Relaxed structures from a DFT study of gaseous Sr(allyl)2; name: bis(allyl)strontium

They can include metastable forms and fragments. An ion may have rearranged or come apart. Learned potentials proposed many of the starting structures.

The neutral form of Sr(allyl)2 (6 C, 10 H and 1 Sr atoms, singlet), relaxed in ωB97X-D3(BJ):
17
pbc="F F F"
Sr 0.033 -0.114 -0.101
C 1.925 0.944 -1.691
C 2.591 0.778 -0.469
C 2.18 1.245 0.785
H 2.369 0.556 -2.612
H 1.274 1.826 -1.82
H 3.417 0.049 -0.465
H 2.806 1.073 1.665
H 1.543 2.145 0.831
C -1.588 -2.125 0.646
C -2.475 -1.182 0.112
C -2.584 0.168 0.464
H -1.229 -1.984 1.68
H -1.624 -3.164 0.306
H -3.007 -1.486 -0.804
H -3.34 0.799 -0.01
H -2.291 0.473 1.484

The cation of Sr(allyl)2 (6 C, 10 H and 1 Sr atoms, charge +1, doublet), relaxed in ωB97X-D3(BJ):
17
pbc="F F F"
Sr -0.434 0.875 -1.09
C 2.119 0.578 -1.412
C 1.983 0.581 -0.02
C 1.271 1.539 0.722
H 2.69 -0.212 -1.908
H 2.132 1.552 -1.934
H 2.261 -0.345 0.505
H 1.24 1.469 1.813
H 1.255 2.575 0.336
C -0.988 -1.887 -0.077
C -2.199 -1.219 0.103
C -2.365 -0.126 0.957
H -0.103 -1.622 0.517
H -0.908 -2.754 -0.739
H -3.072 -1.57 -0.462
H -3.344 0.341 1.096
H -1.538 0.224 1.592

The anion of Sr(allyl)2 (6 C, 10 H and 1 Sr atoms, charge -1, doublet), relaxed in ωB97X-D3(BJ):
17
pbc="F F F"
Sr -0.316 0.159 1.304
C -0.226 2.005 -0.73
C 0.859 2.365 0.083
C 1.938 1.575 0.477
H -0.12 1.173 -1.443
H -1.005 2.737 -0.963
H 0.752 3.322 0.617
H 2.211 0.678 -0.098
H 2.704 1.976 1.147
C -2.029 -1.532 -0.101
C -0.931 -2.328 0.222
C 0.42 -2.101 -0.078
H -3.034 -1.814 0.227
H -1.968 -0.805 -0.924
H -1.125 -3.13 0.953
H 1.181 -2.822 0.236
H 0.69 -1.458 -0.929
